Relaxed structures from a DFT study of the MnP-type PtSi(010) / 7 atomic planes of N-terminated rock-salt TiN(111) / MnP-type PtSi(010) junction

They can include metastable forms and reference structures, such as a clean host or a free molecule. Learned potentials proposed many of the starting structures, and made any amorphous part.

The stack (N52Pt84Si84Ti39), relaxed in r2SCAN under constraints:
259
Lattice="8.0945 0 0 -3.1969 12.414 0 0 0 46" pbc="T T F"
Pt 1.618 0.219 6.5
Pt 7.341 1.826 6.5
Si 4.953 1.993 6.5
Si 1.627 2.66 6.5
Pt 5.949 4.357 6.5
Pt 3.577 5.964 6.5
Si 1.19 6.131 6.5
Si 5.958 6.798 6.5
Pt 2.185 8.495 6.5
Pt -0.187 10.102 6.5
Si -2.574 10.269 6.5
Si 2.194 10.936 6.5
Pt 5.709 0.159 8.303
Pt 3.336 1.766 8.303
Si -0.436 3.463 8.303
Si 4.332 4.13 8.303
Pt 1.945 4.297 8.303
Pt -0.427 5.904 8.303
Si 3.895 7.601 8.303
Si 0.568 8.268 8.303
Pt -1.819 8.435 8.303
Pt 3.903 10.042 8.303
Si 0.131 11.739 8.303
Si -3.196 12.406 8.303
Pt 1.618 0.219 10.106
Pt 7.341 1.826 10.106
Si 4.953 1.993 10.106
Si 1.627 2.66 10.106
Pt 5.949 4.357 10.106
Pt 3.577 5.964 10.106
Si 1.19 6.131 10.106
Si 5.958 6.798 10.106
Pt 2.185 8.495 10.106
Pt -0.187 10.102 10.106
Si -2.574 10.269 10.106
Si 2.194 10.936 10.106
Si 3.907 7.644 11.847
Si 8.058 0.005 11.879
Pt 5.68 0.187 11.913
Pt 3.332 1.821 11.899
Si -0.454 3.462 11.915
Si 4.304 4.123 11.896
Pt 1.89 4.284 11.901
Si 0.576 8.244 11.915
Pt -1.827 8.449 11.879
Pt 3.886 10.068 11.92
Si 0.152 11.785 11.861
Pt -0.414 5.917 11.971
Pt 3.534 5.984 13.548
Pt -0.136 10.134 13.55
Pt 1.608 0.271 13.582
Pt 7.295 1.85 13.701
Pt 5.889 4.354 13.694
Si 6.054 6.781 13.714
Pt 2.171 8.478 13.721
Si -2.51 10.285 13.68
Si 2.227 10.916 13.725
Si 4.899 2.017 13.795
Si 1.587 2.697 13.791
Si 1.14 6.087 13.886
Si 4.055 7.661 15.254
Si 0.075 0.016 15.435
Si 0.143 11.684 15.446
Pt -1.693 8.475 15.453
Pt 5.719 0.034 15.589
Pt 3.302 1.702 15.605
Si -0.588 3.47 15.612
Si 4.259 4.498 15.568
Pt 4.145 10.106 15.608
Pt 1.868 4.297 15.672
Pt -0.546 5.927 15.741
Si 0.698 8.082 15.673
Pt 4.806 6.361 17.008
Pt 7.481 1.637 17.101
Pt 2.599 8.208 17.064
Pt 0.353 10.007 17.091
Pt -1.512 12.269 17.108
Pt 5.663 3.72 17.217
Si 1.63 2.46 17.329
Si 4.889 1.467 17.421
Si 2.499 5.852 17.417
Si -2.117 9.939 17.387
Si 2.687 10.799 17.412
Si -0.93 6.158 18.208
N 4.374 0.898 18.993
N 1.947 2.755 19.017
N -2.327 9.458 19.043
N 3.328 11.257 18.974
N -0.446 4.745 19.147
N 2.435 5.581 19.12
N 5.534 6.511 19.102
N -0.007 7.376 19.105
N 7.163 1.795 19.217
N 4.825 3.722 19.226
N 2.94 8.409 19.202
N 0.549 10.337 19.221
N -1.778 12.295 19.21
Ti 7.79 0.191 20.024
Ti 1.202 8.712 20.015
Ti 2.598 1.134 20.055
Ti 3.167 3.979 20.091
Ti 3.724 6.87 20.133
Ti 4.051 9.71 20.132
Ti 5.479 2.11 20.246
Ti 0.185 3.092 20.175
Ti -1.105 10.717 20.184
Ti 1.691 11.629 20.192
Ti 5.949 4.916 20.308
Ti 0.799 5.893 20.292
Ti -1.644 7.869 20.259
N 6.046 0.496 21.431
N 0.806 1.475 21.416
N 3.665 2.421 21.426
N 4.699 8.149 21.419
N -0.525 9.093 21.447
N 2.327 10.05 21.421
N 5.151 11.013 21.427
N -0.015 11.995 21.396
N 6.588 3.372 21.495
N 1.338 4.324 21.456
N 4.182 5.293 21.464
N -1.024 6.243 21.524
N 1.836 7.197 21.468
Ti 4.266 0.822 22.645
Ti 1.958 2.761 22.648
Ti -2.294 9.409 22.64
Ti 0.587 10.358 22.629
Ti -1.747 12.302 22.588
Ti 7.152 1.767 22.683
Ti 4.844 3.705 22.686
Ti -0.434 4.639 22.743
Ti 2.456 5.573 22.68
Ti 5.326 6.583 22.702
Ti 0.113 7.532 22.692
Ti 2.957 8.471 22.666
Ti 3.457 11.368 22.651
N 2.522 1.155 23.836
N -1.157 10.698 23.808
N 7.772 0.203 23.875
N 5.445 2.106 23.906
N 0.21 3.052 23.915
N 3.064 4.031 23.901
N 5.928 4.947 23.935
N 0.762 5.928 23.904
N 3.586 6.891 23.91
N -1.656 7.849 23.885
N 1.215 8.792 23.912
N 4.077 9.744 23.863
N 1.731 11.648 23.867
Ti 5.114 11.048 25.039
Ti -0.036 12.025 25.023
Ti 3.632 2.417 25.085
Ti 4.222 5.312 25.14
Ti -1.076 6.224 25.147
Ti -0.537 9.072 25.072
Ti 5.943 0.548 25.24
Ti 0.83 1.435 25.156
Ti 1.863 7.231 25.199
Ti 2.189 10.071 25.198
Ti 6.512 3.394 25.276
Ti 1.32 4.336 25.307
Ti 4.711 8.229 25.317
N 4.285 0.805 26.105
N 1.947 2.733 26.114
N -0.403 4.646 26.121
N 5.365 6.604 26.11
N 2.974 8.532 26.129
N -2.174 9.565 26.226
N 0.38 10.431 26.229
N 3.479 11.36 26.211
N -1.736 12.196 26.184
N 7.163 1.772 26.314
N 4.736 3.629 26.338
N 0.146 7.483 26.288
N 2.585 5.684 26.357
Si -1.251 10.784 27.123
Si 4.222 3.06 27.91
Si 3.227 6.142 27.919
Si -0.064 7.002 27.944
Si 3.415 11.089 27.914
Si 7.48 2.067 28.002
Pt 3.448 0.807 28.114
Pt 1.63 2.89 28.23
Pt -0.669 4.672 28.223
Pt 5.56 6.934 28.24
Pt 3.315 8.734 28.266
Pt 1.107 10.58 28.324
Pt -1.635 11.014 29.589
Pt 7.242 0.23 29.658
Si 1.604 1.057 29.719
Pt 5.808 2.826 29.725
Pt 3.391 4.494 29.741
Pt 1.768 6.835 29.722
Si 5.216 8.859 29.657
Si 4.851 0.029 29.763
Si 0.941 4.511 29.895
Si 5.771 5.257 29.884
Pt -0.488 8.466 29.877
Si 1.859 9.28 30.076
Si 4.774 10.854 31.445
Si 7.524 1.83 31.54
Si 4.213 2.509 31.536
Pt 3.223 0.172 31.637
Pt 1.816 2.676 31.63
Si 3.688 6.025 31.606
Pt 3.744 8.463 31.61
Si -0.139 10.16 31.617
Pt -0.591 4.255 31.749
Si 0.33 6.655 31.651
Pt 6.051 6.806 31.781
Pt 2.381 10.956 31.782
Pt 7.221 0.242 33.428
Si 4.808 0.402 33.434
Si 1.471 1.064 33.415
Pt 5.779 2.705 33.431
Pt 3.432 4.339 33.417
Pt 2.029 6.872 33.409
Si 5.34 8.696 33.415
Pt -1.766 11.023 33.359
Si 1.054 4.521 33.451
Si 5.763 5.155 33.469
Pt -0.353 8.491 33.451
Si 2.008 9.296 33.482
Pt 3.163 0.168 35.224
Si 7.485 1.866 35.224
Si 4.159 2.533 35.224
Pt 1.772 2.699 35.224
Pt -0.601 4.306 35.224
Si 3.722 6.004 35.224
Si 0.395 6.671 35.224
Pt 6.102 6.837 35.224
Pt 3.73 8.444 35.224
Si -0.042 10.142 35.224
Si 4.726 10.809 35.224
Pt 2.338 10.975 35.224
Pt 7.168 0.229 37.027
Si 4.78 0.395 37.027
Si 1.454 1.062 37.027
Pt 5.776 2.76 37.027
Pt 3.404 4.367 37.027
Si 1.016 4.533 37.027
Si 5.784 5.2 37.027
Pt 2.012 6.898 37.027
Pt -0.36 8.505 37.027
Si 5.347 8.671 37.027
Si 2.021 9.338 37.027
Pt -1.752 11.036 37.027
Pt 3.163 0.168 38.83
Si 7.485 1.866 38.83
Si 4.159 2.533 38.83
Pt 1.772 2.699 38.83
Pt -0.601 4.306 38.83
Si 3.722 6.004 38.83
Si 0.395 6.671 38.83
Pt 6.102 6.837 38.83
Pt 3.73 8.444 38.83
Si -0.042 10.142 38.83
Si 4.726 10.809 38.83
Pt 2.338 10.975 38.83

The stack (N52Pt84Si84Ti39), relaxed in r2SCAN under constraints:
259
Lattice="8.0945 0 0 -3.1969 12.414 0 0 0 46" pbc="T T F"
Pt 1.062 0.041 6.5
Pt 6.785 1.647 6.5
Si 4.397 1.814 6.5
Si 1.071 2.481 6.5
Pt 5.393 4.179 6.5
Pt 3.021 5.785 6.5
Si 0.634 5.952 6.5
Si 5.402 6.619 6.5
Pt 1.629 8.317 6.5
Pt -0.743 9.923 6.5
Si 4.964 10.09 6.5
Si 1.638 10.757 6.5
Pt 2.78 1.587 8.303
Si 7.103 3.284 8.303
Si 3.776 3.951 8.303
Pt 1.389 4.118 8.303
Pt -0.983 5.725 8.303
Si 3.339 7.422 8.303
Si 0.012 8.089 8.303
Pt 5.719 8.256 8.303
Pt 3.347 9.863 8.303
Si -0.425 11.56 8.303
Si 4.343 12.227 8.303
Pt 1.956 12.394 8.303
Pt 1.062 0.041 10.106
Pt 6.785 1.647 10.106
Si 4.397 1.814 10.106
Si 1.071 2.481 10.106
Pt 5.393 4.179 10.106
Pt 3.021 5.785 10.106
Si 0.634 5.952 10.106
Si 5.402 6.619 10.106
Pt 1.629 8.317 10.106
Pt -0.743 9.923 10.106
Si 4.964 10.09 10.106
Si 1.638 10.757 10.106
Pt 2.773 1.617 11.914
Si 7.087 3.311 11.885
Si 3.773 3.935 11.934
Pt 1.366 4.117 11.924
Pt -0.989 5.736 11.897
Si 3.352 7.461 11.863
Si 0.024 8.099 11.919
Pt 5.719 8.252 11.92
Pt 3.353 9.884 11.928
Si -0.41 11.569 11.883
Si 4.315 12.215 11.868
Pt 1.922 12.399 11.917
Pt 1.047 0.018 13.588
Pt 6.804 1.636 13.571
Pt 3.009 5.811 13.614
Pt -0.691 9.941 13.636
Pt 5.389 4.128 13.717
Si 0.633 5.984 13.713
Pt 1.644 8.325 13.724
Si 5.002 10.056 13.741
Si 1.653 10.734 13.714
Si 4.362 1.802 13.805
Si 1.089 2.487 13.779
Si 5.493 6.577 13.752
Si 3.443 7.462 15.406
Si 4.417 12.212 15.44
Pt 1.957 12.351 15.419
Pt 2.615 1.517 15.485
Si 7.132 3.259 15.473
Pt -0.947 5.752 15.476
Pt 5.75 8.294 15.476
Si -0.393 11.559 15.514
Si 0.066 7.955 15.645
Pt 1.319 4.092 15.748
Si 3.602 4.663 15.713
Pt 3.477 9.953 15.679
Pt 4.876 2.807 16.242
Pt 7.021 1.41 17.039
Pt 1.859 8.099 17.123
Pt -0.409 9.858 17.12
Pt -2.097 12.12 17.188
Pt 4.074 6.258 17.318
Si 1.056 2.296 17.375
Si 5.97 4.773 17.418
Si 1.658 5.751 17.449
Si 5.219 9.795 17.4
Si 1.89 10.728 17.405
Si 4.357 2.038 18.332
N 6.581 4.528 19.049
N 4.824 9.349 19.036
N 2.379 11.171 19.034
N 3.377 0.825 19.132
N 5.944 1.691 19.114
N 0.987 2.629 19.09
N 1.421 5.449 19.126
N 3.822 3.459 19.233
N -2.751 12.183 19.231
N 4.321 6.431 19.335
N -0.918 7.392 19.284
N 1.952 8.341 19.262
N -0.393 10.253 19.26
Ti 7.71 1.354 19.995
Ti 3.617 8.043 20.145
Ti -1.554 8.99 20.117
Ti -1.052 11.879 20.141
Ti 0.226 4.215 20.152
Ti 3.188 5.117 20.183
Ti 6.052 6.171 20.204
Ti 0.734 7.101 20.163
Ti 1.268 9.911 20.235
Ti 4.146 10.926 20.166
Ti 4.995 0.324 20.31
Ti 2.562 2.311 20.322
Ti 5.517 3.304 20.386
N 6.78 0.077 21.419
N 7.296 2.92 21.433
N 1.565 1.015 21.504
N 2.04 3.894 21.491
N 4.898 4.856 21.526
N -0.308 5.778 21.468
N 2.557 6.738 21.495
N 5.428 7.729 21.511
N 0.203 8.649 21.52
N 3.095 9.612 21.47
N -2.155 10.566 21.46
N 0.687 11.524 21.503
N 4.397 1.965 21.553
Ti 6.177 1.654 22.667
Ti 0.889 2.594 22.696
Ti 6.644 4.528 22.721
Ti 1.425 5.465 22.689
Ti 4.289 6.409 22.704
Ti -0.928 7.366 22.703
Ti 1.984 8.348 22.722
Ti 4.839 9.317 22.704
Ti -0.412 10.266 22.718
Ti 2.444 11.184 22.673
Ti -2.769 12.186 22.66
Ti 3.339 0.697 22.753
Ti 3.791 3.535 22.758
N 5.026 0.386 23.897
N -0.17 1.359 23.913
N 5.524 3.228 23.933
N 0.312 4.191 23.933
N 3.155 5.148 23.924
N 6.055 6.145 23.931
N 0.802 7.062 23.896
N 3.695 8.029 23.926
N -1.563 8.983 23.926
N 1.355 9.944 23.921
N 4.229 10.855 23.893
N -1.039 11.855 23.949
N 2.642 2.285 23.97
Ti 6.866 0.045 24.981
Ti 0.266 8.684 25.144
Ti 4.457 1.986 25.226
Ti 7.248 2.907 25.199
Ti 4.962 4.883 25.158
Ti 5.433 7.694 25.231
Ti 3.054 9.641 25.223
Ti 0.753 11.491 25.195
Ti 1.557 0.993 25.279
Ti 2.016 3.921 25.291
Ti -0.24 5.797 25.281
Ti 2.593 6.742 25.295
Ti -2.114 10.569 25.345
N 6.645 4.534 26.084
N 1.929 8.345 26.137
N 1.404 5.462 26.158
N 4.307 6.424 26.165
N -0.395 10.26 26.154
N -2.784 12.151 26.18
N 3.36 0.712 26.321
N 6.101 1.518 26.251
N 3.77 3.562 26.285
N -0.908 7.435 26.34
N 2.535 11.298 26.277
N 0.834 2.619 26.389
N 4.741 9.264 26.401
Si 5.993 0.182 27.405
Si 3.304 0.456 28.039
Si 0.215 2.895 28.011
Si 4.014 3.892 27.956
Si -0.535 7.886 27.976
Si 4.234 8.853 28.031
Pt 6.433 4.401 28.116
Pt 0.168 10.193 28.214
Pt 4.211 6.23 28.307
Pt 1.942 8.001 28.282
Pt -1.997 11.969 28.301
Pt 7.244 0.984 29.181
Pt 3.642 2.269 29.686
Si 5.942 2.825 29.731
Pt 5.829 8.104 29.729
Pt 1.753 12.082 29.705
Si 2.41 6.106 29.776
Si 1.388 1.392 29.927
Pt 1.376 3.911 29.943
Pt 0.008 6.445 29.931
Si 1.927 9.696 29.883
Si -1.381 10.397 29.944
Si 5.793 5.624 30.015
Pt 4.278 10.503 30.002
Si 3.442 0.653 31.618
Si 3.487 12.379 31.553
Pt -0.362 2.305 31.727
Si 2.966 4.153 31.692
Si -0.266 4.748 31.668
Pt 3.974 6.498 31.69
Si -0.753 8.232 31.658
Si 3.978 8.903 31.711
Pt 0.214 10.63 31.744
Pt 5.341 3.986 31.807
Pt 1.633 8.112 31.804
Pt -2.154 12.21 31.834
Si 1.335 1.481 33.514
Si 6.109 2.105 33.478
Pt 3.7 2.29 33.483
Pt 1.35 3.912 33.511
Si 5.687 5.642 33.548
Si 2.358 6.269 33.491
Pt -0.045 6.427 33.495
Pt 5.697 8.068 33.47
Si 1.922 9.761 33.525
Si -1.418 10.397 33.507
Pt 4.265 10.571 33.503
Pt 1.92 12.21 33.459
Si 3.41 0.656 35.298
Pt -0.362 2.354 35.298
Pt 5.36 3.96 35.298
Si 2.973 4.127 35.298
Si -0.354 4.794 35.298
Pt 3.968 6.492 35.298
Pt 1.596 8.098 35.298
Si -0.791 8.265 35.298
Si 3.977 8.932 35.298
Pt 0.204 10.63 35.298
Pt -2.168 12.236 35.298
Si 3.54 12.403 35.298
Si 1.347 1.459 37.101
Si 6.115 2.127 37.101
Pt 3.728 2.293 37.101
Pt 1.356 3.9 37.101
Si 5.678 5.597 37.101
Si 2.351 6.265 37.101
Pt -0.036 6.431 37.101
Pt 5.686 8.038 37.101
Si 1.914 9.735 37.101
Si -1.413 10.403 37.101
Pt 4.295 10.569 37.101
Pt 1.923 12.176 37.101
Si 3.41 0.656 38.904
Pt -0.362 2.354 38.904
Pt 5.36 3.96 38.904
Si 2.973 4.127 38.904
Si -0.354 4.794 38.904
Pt 3.968 6.492 38.904
Pt 1.596 8.098 38.904
Si -0.791 8.265 38.904
Si 3.977 8.932 38.904
Pt 0.204 10.63 38.904
Pt -2.168 12.236 38.904
Si 3.54 12.403 38.904

The stack (N52Pt83Si83Ti39), relaxed in r2SCAN under constraints:
257
Lattice="8.0945 0 0 -3.1969 12.414 0 0 0 46" pbc="T T F"
Pt 1.062 0.041 6.5
Pt 6.785 1.647 6.5
Si 4.397 1.814 6.5
Si 1.071 2.481 6.5
Pt 5.393 4.179 6.5
Pt 3.021 5.785 6.5
Si 0.634 5.952 6.5
Si 5.402 6.619 6.5
Pt 1.629 8.317 6.5
Pt -0.743 9.923 6.5
Si 4.964 10.09 6.5
Si 1.638 10.757 6.5
Pt 2.78 1.587 8.303
Si 7.103 3.284 8.303
Si 3.776 3.951 8.303
Pt 1.389 4.118 8.303
Pt -0.983 5.725 8.303
Si 3.339 7.422 8.303
Si 0.012 8.089 8.303
Pt 5.719 8.256 8.303
Pt 3.347 9.863 8.303
Si -0.425 11.56 8.303
Si 4.343 12.227 8.303
Pt 1.956 12.394 8.303
Pt 1.062 0.041 10.106
Pt 6.785 1.647 10.106
Si 4.397 1.814 10.106
Si 1.071 2.481 10.106
Pt 5.393 4.179 10.106
Pt 3.021 5.785 10.106
Si 0.634 5.952 10.106
Si 5.402 6.619 10.106
Pt 1.629 8.317 10.106
Pt -0.743 9.923 10.106
Si 4.964 10.09 10.106
Si 1.638 10.757 10.106
Pt 2.784 1.632 11.93
Si 7.111 3.316 11.859
Si 3.761 3.962 11.902
Pt 1.366 4.143 11.894
Pt -0.991 5.745 11.927
Si 3.325 7.413 11.947
Si 0.005 8.1 11.896
Pt 5.712 8.243 11.914
Pt 3.358 9.855 11.934
Si -0.423 11.581 11.89
Si 4.32 12.207 11.874
Pt 1.921 12.382 11.87
Pt 6.778 1.632 13.534
Pt 1.043 0.053 13.625
Pt 1.587 8.278 13.641
Si 1.038 2.5 13.712
Pt 5.386 4.135 13.711
Si 5.385 6.584 13.717
Pt -0.708 9.975 13.657
Si 4.984 10.092 13.737
Si 1.674 10.707 13.675
Si 4.372 1.836 13.781
Pt 3.012 5.754 13.752
Si 0.625 5.945 13.79
Pt 5.1 0.006 15.325
Si 7.036 3.311 15.417
Pt 5.681 8.295 15.396
Pt 2.701 1.716 15.487
Si 3.699 3.967 15.496
Si 0.032 7.996 15.536
Si -0.368 11.643 15.48
Si 4.337 12.365 15.484
Pt 1.258 4.135 15.573
Pt -1.051 5.775 15.556
Pt 3.505 10.078 15.645
Si 3.68 7.031 15.816
Pt 1.905 8.117 16.917
Pt 6.701 1.703 17.001
Pt -0.451 9.848 17.006
Pt -2.046 12.264 17.074
Si 0.89 2.318 17.252
Pt 4.192 5.274 17.326
Si 1.808 5.733 17.308
Si 5.226 9.832 17.295
Si 1.845 10.694 17.279
Si -1.366 5.926 17.887
N 0.961 2.657 18.949
N 4.828 9.345 18.911
N 2.36 11.153 18.882
N 6.161 1.671 19.027
N 6.699 4.624 19.033
N 1.411 5.486 18.977
N -0.977 7.239 18.99
N 3.271 0.696 19.075
N 3.846 3.613 19.056
N 1.946 8.312 19.086
N -0.404 10.202 19.129
N -2.771 12.16 19.071
N 4.371 6.441 19.164
Ti 4.941 0.39 19.907
Ti 2.704 2.296 19.913
Ti 5.513 3.26 19.919
Ti 3.624 8.044 19.939
Ti -0.26 1.323 20.018
Ti 3.157 5.175 19.996
Ti -1.534 8.947 19.981
Ti -1.072 11.846 20.009
Ti 0.293 4.201 20.098
Ti 0.787 7.088 20.087
Ti 1.277 9.898 20.121
Ti 4.154 10.918 20.053
Ti 5.993 6.131 20.353
N 6.744 0.058 21.292
N 1.55 1.025 21.309
N 4.42 1.978 21.289
N 7.274 2.942 21.31
N 2.057 3.893 21.309
N 2.563 6.742 21.345
N 3.078 9.611 21.325
N -2.171 10.547 21.324
N 0.73 11.515 21.339
N 4.928 4.818 21.398
N -0.288 5.791 21.387
N 5.426 7.728 21.406
N 0.169 8.629 21.365
Ti 3.304 0.703 22.512
Ti 6.203 1.654 22.532
Ti 0.937 2.602 22.503
Ti 3.78 3.572 22.506
Ti 2.446 11.215 22.55
Ti -2.809 12.145 22.522
Ti 6.711 4.498 22.631
Ti 1.388 5.485 22.589
Ti 4.234 6.45 22.571
Ti 1.941 8.349 22.566
Ti 4.801 9.268 22.567
Ti -0.438 10.242 22.577
Ti -0.881 7.356 22.656
N -0.231 1.335 23.734
N 2.699 2.292 23.69
N 3.166 5.147 23.724
N -1.033 11.795 23.717
N 5.023 0.391 23.76
N 5.526 3.222 23.78
N 0.308 4.199 23.825
N 6.028 6.11 23.804
N 3.69 8.023 23.789
N -1.538 8.981 23.832
N 1.299 9.936 23.789
N 4.21 10.911 23.772
N 0.827 7.054 23.858
Ti 1.554 0.999 24.762
Ti 2.021 3.77 24.937
Ti 5.016 4.811 24.989
Ti 2.585 6.804 24.977
Ti 3.12 9.643 25.017
Ti 6.802 0.051 25.068
Ti 4.384 2.001 25.082
Ti 7.324 2.903 25.062
Ti 0.224 8.619 25.091
Ti 0.762 11.505 25.138
Ti 5.44 7.671 25.163
Ti -2.164 10.601 25.159
Ti -0.142 5.76 25.259
N 3.21 0.697 25.9
N 3.735 3.645 26.049
N -0.945 7.361 26.049
N 4.792 9.315 26.012
N 2.441 11.219 26.007
N 6.138 1.67 26.14
N 0.932 2.499 26.109
N 6.594 4.472 26.184
N 1.631 5.406 26.154
N 4.196 6.276 26.155
N 2.018 8.368 26.232
N -0.434 10.21 26.232
N -2.717 12.306 26.152
Si 3.206 5.054 26.972
Si 1.017 1.191 27.274
Si 5.831 1.345 27.803
Pt 3.418 0.784 27.945
Si 6.596 4.745 27.911
Si 2.522 8.794 27.854
Si -0.789 9.723 27.863
Pt -1.524 7.388 28.081
Pt 4.844 9.63 28.138
Pt 2.584 11.411 28.143
Pt 0.617 5.649 28.227
Pt 2.827 4.446 29.157
Si 3.942 2.459 29.455
Pt 6.309 2.934 29.535
Pt 0.949 9.565 29.573
Si 4.376 11.494 29.631
Pt 0.569 1.282 29.676
Si 0.567 3.756 29.695
Pt 5.15 5.606 29.816
Si 0.045 7.278 29.828
Si 4.854 7.961 29.772
Pt -1.292 11.206 29.804
Si 1.017 12.06 29.837
Pt 2.488 7.217 29.851
Si 2.198 0.514 31.521
Si 7.05 1.163 31.463
Pt 2.266 2.935 31.521
Si 6.635 4.583 31.462
Si 3.325 5.337 31.451
Si -0.52 9.441 31.535
Pt 4.67 1.308 31.588
Si 2.823 8.802 31.565
Pt 5.176 9.58 31.638
Pt 2.843 11.21 31.552
Pt 0.876 5.446 31.662
Pt -1.444 7.083 31.708
Pt 0.555 1.376 33.324
Pt 6.304 2.992 33.329
Si 3.894 3.162 33.297
Pt 4.904 5.474 33.341
Pt 2.565 7.112 33.342
Pt 1.136 9.653 33.33
Si 4.462 11.437 33.341
Si 0.588 3.798 33.363
Si 0.186 7.304 33.399
Si 4.893 7.945 33.379
Pt -1.234 11.275 33.35
Si 1.135 12.086 33.372
Si 2.277 0.491 35.145
Si 7.045 1.158 35.145
Pt 4.657 1.324 35.145
Pt 2.285 2.931 35.145
Si 6.607 4.629 35.145
Si 3.281 5.296 35.145
Pt 0.894 5.462 35.145
Pt -1.478 7.069 35.145
Si 2.844 8.767 35.145
Si -0.483 9.434 35.145
Pt 5.224 9.6 35.145
Pt 2.852 11.207 35.145
Pt 0.567 1.385 36.948
Pt 6.29 2.992 36.948
Si 3.902 3.158 36.948
Si 0.576 3.825 36.948
Pt 4.898 5.523 36.948
Pt 2.526 7.13 36.948
Si 0.138 7.296 36.948
Si 4.906 7.963 36.948
Pt 1.134 9.661 36.948
Pt -1.238 11.268 36.948
Si 4.469 11.434 36.948
Si 1.143 12.101 36.948
Si 2.277 0.491 38.751
Si 7.045 1.158 38.751
Pt 4.657 1.324 38.751
Pt 2.285 2.931 38.751
Si 6.607 4.629 38.751
Si 3.281 5.296 38.751
Pt 0.894 5.462 38.751
Pt -1.478 7.069 38.751
Si 2.844 8.767 38.751
Si -0.483 9.434 38.751
Pt 5.224 9.6 38.751
Pt 2.852 11.207 38.751
